Relaxed crystal structures

ThHfN2 (I41/amd), relaxed in r2SCAN:
{"group": "I4_1/amd", "origin": 1, "cell": {"a": 4.898, "c": 9.646}, "sites": [["Th", "4a", 0, 0, 0], ["Hf", "4b", 0, 0, 0.5], ["N", "8e", 0, 0, 0.2642]]}
